Relaxed structures: I-42d CdGeAs2(110) on I-43m Li3NbO4(110)

1 cell of CdGeAs2(110) on 1 of Li3NbO4(110), with [1-1-1] along [1-1-1]; the film is strained by +4.9% and −0.8% in the plane and −1.8% along its normal. The learned potential PET-MAD placed the film on the substrate, for up to three pairs of terminations. DFT then relaxed up to 6 Å on each side of the interface, with the rest of the substrate held and the rest of the film rigid, and the same atoms of each slab alone.

The interface (22 As, 11 Cd, 11 Ge, 36 Li, 12 Nb and 48 O atoms), relaxed in r2SCAN+rVV10:
140
Lattice="7.2394 0 0 -2.4131 6.8254 0 0 0 53.76" pbc="T T F"
O 3.216 6.815 6.646
O 5.431 4.888 6.693
Li 6.671 1.458 6.793
Li 4.472 3.32 6.907
Nb 4.211 5.742 7.74
Li 4.392 0.556 8.04
O 5.565 2.392 8.042
O 3.159 4.171 8.03
O 0.609 0.812 8.145
Li -0.544 4.406 8.066
O 0.627 5.96 8.2
Li 1.978 2.725 8.368
O 2.998 1.633 9.515
O 0.575 3.329 9.491
Li 1.823 4.974 9.469
O -1.812 5.27 9.512
Nb -0.34 6.806 9.49
O 3.213 6.784 9.497
Nb -0.649 1.885 9.554
Li 4.117 3.282 9.576
O 0.531 0.796 10.872
O 5.476 2.506 10.922
Li 1.913 2.681 10.978
O 3.077 4.331 10.969
O 0.527 6.028 10.975
Li 4.148 0.908 11.146
Li -0.5 4.287 11.13
Nb 4.143 5.862 11.169
Li 4.315 3.306 12.376
Li 1.679 5.17 12.376
O 5.393 5.163 12.389
O 3.07 6.805 12.389
O 2.979 1.75 12.539
O 0.657 3.392 12.539
Li 6.505 1.757 12.552
Li -0.512 6.719 12.552
Li 4.315 0.83 13.805
Nb 1.733 2.45 13.752
Li -0.655 4.345 13.805
O 0.657 0.929 13.962
O 5.36 2.591 13.997
O 0.657 5.917 13.997
Li 4.315 6.102 13.99
O 2.963 4.191 14.072
Li 6.584 1.549 15.419
O 2.963 1.856 15.419
O 0.762 3.413 15.419
Nb 4.455 3.413 15.419
O 5.36 5.055 15.419
Nb 1.733 5.338 15.419
Li -0.734 6.724 15.419
O 2.979 6.738 15.419
O 5.36 2.591 16.842
O 2.963 4.191 16.767
O 0.657 5.917 16.842
Li 4.315 6.102 16.849
O 0.657 0.929 16.877
Li 4.315 0.83 17.034
Li -0.655 4.345 17.034
Nb 1.733 2.45 17.086
O 2.979 1.75 18.299
Li 6.505 1.757 18.287
O 0.657 3.392 18.299
Li -0.512 6.719 18.287
Li 4.315 3.306 18.463
Li 1.679 5.17 18.463
O 5.393 5.163 18.45
O 3.07 6.805 18.45
Li 4.148 0.924 19.688
Li -0.506 4.272 19.729
Nb 4.147 5.867 19.666
O 0.522 6.045 19.849
O 5.482 2.497 19.928
Li 1.905 2.697 19.882
O 3.081 4.336 19.879
O 0.52 0.79 19.97
O 2.97 1.661 21.329
Nb -0.661 1.871 21.316
Li 4.131 3.271 21.282
O -1.804 5.264 21.324
Nb -0.334 6.824 21.338
O 0.572 3.311 21.394
Li 1.846 5.007 21.362
O 3.214 6.762 21.374
Li 1.988 2.73 22.56
O 0.67 5.968 22.587
O 0.589 0.782 22.699
O 5.512 2.328 22.79
O 3.179 4.225 22.812
Li -0.406 4.401 22.804
Li 4.356 0.598 22.925
Nb 4.275 5.735 23.065
Li 4.474 3.297 24.02
O 5.5 4.892 24.046
Li -0.531 1.537 24.169
O 3.333 6.757 24.416
As 0.388 6.234 25.657
Ge 2.606 6.819 26.21
As 5.17 2.443 26.255
Cd 0.244 3.84 26.557
As 4.09 5.875 27.932
Cd -0.62 6.735 28.026
Ge 4.087 3.434 28.191
As 1.768 2.579 28.263
As 5.376 2.621 30.118
Cd 2.919 6.79 30.141
Ge 0.477 3.387 30.211
As 0.424 5.853 30.3
As 1.623 2.443 32.154
Cd 4.093 3.396 32.263
Ge -0.726 6.804 32.264
As 4.172 6.044 32.373
As 0.553 6.045 34.222
Cd 0.472 3.397 34.334
Ge 2.894 6.805 34.331
As 5.243 2.444 34.443
As 4.037 5.855 36.291
Ge 4.1 3.391 36.402
Cd -0.733 6.809 36.401
As 1.759 2.632 36.511
As 5.38 2.633 38.36
Ge 0.481 3.393 38.468
Cd 2.886 6.81 38.471
As 0.417 5.856 38.58
As 1.623 2.443 40.429
Cd 4.093 3.396 40.538
Ge -0.726 6.804 40.539
As 4.172 6.044 40.648
As 0.553 6.044 42.517
Ge 5.315 0.002 42.595
Cd 0.457 3.386 42.592
As 5.218 2.469 42.713
As 4.068 5.883 44.537
Ge 4.05 3.416 44.693
As 1.725 2.589 44.806
Cd -0.673 6.746 44.782
Ge 0.189 3.802 46.231
Cd 4.918 0.205 46.295
As 5.248 2.833 46.751
As 0.301 5.927 47.154

The strained slab of I-42d CdGeAs2(110) alone (22 As, 11 Cd and 11 Ge atoms), relaxed in r2SCAN+rVV10:
44
Lattice="7.2394 0 0 -2.4131 6.8254 0 0 0 34.56" pbc="T T F"
As 0.423 6.209 6.506
As 4.977 2.553 6.952
Cd 0.095 3.767 7.38
Ge 4.796 0.169 7.471
Cd 1.754 0.031 8.884
As 4.054 5.957 8.868
Ge 4.028 3.489 9.001
As 1.705 2.674 9.14
As 5.314 2.712 10.967
Cd 5.271 0.071 11.079
Ge 0.426 3.443 11.092
As 0.379 5.912 11.165
As 1.587 2.504 13.032
Ge 1.651 0.04 13.143
Cd 4.057 3.457 13.142
As 4.136 6.105 13.252
As 0.517 6.106 15.101
Ge 5.271 0.041 15.209
Cd 0.436 3.458 15.213
As 5.207 2.505 15.321
As 4 5.916 17.17
Cd 1.644 0.044 17.279
Ge 4.064 3.452 17.28
As 1.723 2.692 17.389
As 5.343 2.694 19.238
Cd 5.263 0.045 19.35
Ge 0.445 3.454 19.347
As 0.381 5.917 19.459
As 1.587 2.504 21.307
Ge 1.651 0.04 21.418
Cd 4.057 3.457 21.416
As 4.136 6.105 21.526
As 0.516 6.105 23.395
Ge 5.279 0.063 23.473
Cd 0.421 3.447 23.47
As 5.182 2.529 23.591
As 4.032 5.944 25.416
Ge 4.014 3.477 25.571
As 1.689 2.65 25.685
Cd -0.709 6.807 25.66
Ge 0.153 3.863 27.109
Cd 4.882 0.266 27.174
As 5.212 2.894 27.629
As 0.264 5.987 28.032

The interface (22 As, 11 Cd, 11 Ge, 36 Li, 12 Nb and 48 O atoms), relaxed in r2SCAN+rVV10:
140
Lattice="7.2394 0 0 -2.4131 6.8254 0 0 0 53.76" pbc="T T F"
O 5.405 5.027 6.584
O 2.942 6.767 6.586
Li 4.503 3.428 6.796
Li 1.738 5.383 6.802
Nb 4.22 5.96 7.602
O 3.055 4.314 7.82
O 0.556 0.782 8.115
Li 4.36 0.784 8.063
O 5.417 2.509 8.092
Li -0.711 4.368 8.061
O 0.564 5.94 8.094
Li 1.964 2.77 8.255
O 5.59 0.005 9.428
O 2.963 1.64 9.398
Nb 6.552 1.913 9.439
O 0.563 3.337 9.396
Li 4.121 3.368 9.443
Li 1.801 5.006 9.445
O -1.857 5.27 9.428
Nb -0.377 6.813 9.438
O 0.553 0.779 10.795
O 5.502 2.503 10.88
Li 1.899 2.685 10.887
O 3.07 4.341 10.868
O 0.528 6.02 10.881
Li 4.177 0.93 11.068
Li -0.517 4.251 11.07
Nb 4.149 5.869 11.087
Li 4.315 3.306 12.295
Li 1.679 5.17 12.295
O 5.393 5.163 12.308
O 3.07 6.805 12.308
O 2.979 1.75 12.458
Li 6.505 1.757 12.471
O 0.657 3.392 12.458
Li -0.512 6.719 12.471
Li 4.315 0.83 13.724
Nb 1.733 2.45 13.672
Li -0.655 4.345 13.724
O 0.657 0.929 13.881
O 5.36 2.591 13.916
O 0.657 5.917 13.916
Li 4.315 6.102 13.909
O 2.963 4.191 13.991
Li 6.584 1.549 15.338
O 2.963 1.856 15.338
O 0.762 3.413 15.338
Nb 4.455 3.413 15.338
O 5.36 5.055 15.338
Nb 1.733 5.338 15.338
Li -0.734 6.724 15.338
O 2.979 6.738 15.338
O 2.963 4.191 16.686
O 0.657 0.929 16.796
O 5.36 2.591 16.761
O 0.657 5.917 16.761
Li 4.315 6.102 16.768
Li 4.315 0.83 16.953
Nb 1.733 2.45 17.005
Li -0.655 4.345 16.953
O 2.979 1.75 18.219
Li 6.505 1.757 18.206
O 0.657 3.392 18.219
Li -0.512 6.719 18.206
Li 4.315 3.306 18.382
Li 1.679 5.17 18.382
O 5.393 5.163 18.369
O 3.07 6.805 18.369
Li 4.173 0.932 19.621
Li -0.512 4.234 19.612
Nb 4.152 5.876 19.587
O 5.513 2.502 19.8
Li 1.908 2.681 19.812
O 3.074 4.347 19.808
O 0.518 6.021 19.787
O 0.547 0.769 19.883
Li 1.781 4.997 21.213
Nb -0.391 6.8 21.241
O 5.584 0.01 21.252
O 2.949 1.633 21.304
Nb 6.545 1.917 21.261
O 0.573 3.322 21.295
Li 4.128 3.39 21.255
O 5.37 5.262 21.289
Li 1.936 2.734 22.508
O 0.555 5.905 22.549
O 0.547 0.768 22.569
Li 4.303 0.825 22.598
O 5.41 2.558 22.58
Li -0.651 4.326 22.714
O 3.099 4.337 22.804
Nb 4.184 5.97 23.054
Li 1.742 5.332 23.842
Li 4.435 3.362 23.967
O 2.928 6.823 23.97
O 5.266 5.071 24.36
As 0.787 5.58 26.004
As 5.856 2.417 26.06
Ge -1.422 4.875 26.228
Cd 3.504 1.239 26.571
As 4.37 5.877 27.949
Ge -0.466 1.506 28.146
As 1.869 2.329 28.308
Cd 1.899 4.97 28.253
As 5.497 2.29 30.116
Cd -1.731 4.948 30.176
Ge 3.146 1.541 30.26
As 0.749 5.911 30.399
As 1.999 2.49 32.202
Cd -0.471 1.536 32.311
Ge 1.935 4.954 32.312
As 4.276 5.714 32.421
As 0.656 5.712 34.27
Cd 3.15 1.535 34.382
Ge -1.685 4.953 34.378
As 5.618 2.489 34.49
As 4.412 5.902 36.339
Ge -0.478 1.541 36.449
Cd 1.942 4.949 36.448
As 1.863 2.301 36.558
As 5.482 2.3 38.407
Ge 3.141 1.54 38.516
Cd -1.677 4.948 38.519
As 0.792 5.901 38.628
As 1.999 2.49 40.476
Cd -0.471 1.536 40.586
Ge 1.935 4.954 40.587
As 4.276 5.714 40.695
Cd 3.165 1.547 42.639
Ge -1.693 4.93 42.642
As 0.656 5.714 42.564
As 5.643 2.464 42.761
As 4.38 5.875 44.585
Ge -0.428 1.517 44.74
Cd 1.882 5.012 44.829
As 1.897 2.344 44.854
Ge 3.433 1.13 46.278
Cd -1.296 4.728 46.343
As 5.613 2.099 46.798
As 0.908 5.831 47.201
